Relaxed surfaces of BaSrCa5Bi2SiO6 (Cm)

Miller indices refer to the conventional cell with roughly a = 6.8 Å, b = 6.8 Å, c = 14.5 Å, beta = 103.5°. A slab's termination, or an adsorbate's site, needn't be the most stable one. Unless it was free, the lattice is the bulk crystal's, which may come from another functional.

A (001) slab (1 Ba, 2 Bi, 5 Ca, 6 O, 1 Si and 1 Sr atoms), relaxed in r2SCAN with the first 6 atoms held:
16
Lattice="4.7913 0 0 -0.0261 4.7912 0 0 0 26.9477" pbc="T T F"
O 2.148 2.16 12.107
Ca 0.121 0.122 13.548
Si 2.694 2.709 13.539
O 4.326 2.467 13.553
O 2.443 4.339 13.553
O 2.124 2.135 14.951
Ba 4.764 4.79 7.922
Bi 2.385 2.398 8.654
Ca 2.389 0.014 11.11
Ca 0.001 2.389 11.11
O 4.746 4.772 11.249
O 4.745 4.771 15.889
Ca 2.389 0.02 15.986
Ca 0.007 2.389 15.986
Bi 2.385 2.398 18.454
Sr 4.761 4.787 18.88

A (11-1) slab (3 Ba, 6 Bi, 15 Ca, 18 O, 3 Si and 3 Sr atoms), relaxed in r2SCAN with the first 18 atoms held:
48
Lattice="4.7913 0 0 -2.3833 14.3004 0 0 0 29.4745" pbc="T T F"
Ca 2.362 1.597 12.128
Sr -0.028 4.628 12.623
Bi -0.026 8.279 13.246
Ca 2.382 10.695 13.648
O -0.261 11.724 13.592
O 2.098 0.231 14.044
O 1.916 13.098 14.136
Si 0.284 13.043 14.372
Ca -0.022 1.199 14.464
Bi 2.361 3.613 14.887
Ba 2.354 7.136 15.478
Ca -0.048 10.29 16.031
O 2.334 10.459 16.024
O 0.033 12.784 15.982
Ca 2.477 12.683 16.547
O -0.074 0.697 16.795
Ca 2.336 0.794 16.851
Sr -0.054 3.825 17.347
Sr -0.005 5.845 8.233
Bi 0.012 9.147 8.252
Ca 2.441 11.741 8.892
O -0.202 12.526 9.136
O 1.981 13.896 9.626
O 2.196 1.074 9.683
Ca 0.02 1.847 9.754
Si 0.351 13.858 9.864
Bi 2.392 4.5 10.048
Ba 2.387 8.176 10.703
Ca 0 11.156 11.233
O 2.387 11.212 11.284
O 0.142 13.554 11.481
Ca -2.226 13.474 11.892
O -0.031 1.56 12.097
Bi -0.043 7.366 18.159
Ca 2.349 9.874 18.326
O -0.303 10.896 18.36
O 1.865 12.27 18.81
O -0.327 13.73 18.819
Si 0.253 12.244 19.097
Ca -0.037 0.567 19.16
Bi 2.348 2.876 19.58
Ba 2.348 6.189 20.342
Ca -0.066 9.561 20.58
O 2.337 9.719 20.572
O 0.015 11.968 20.738
Ca 2.412 11.933 21.102
Ca 2.321 0.169 21.305
O 2.332 14.115 21.292
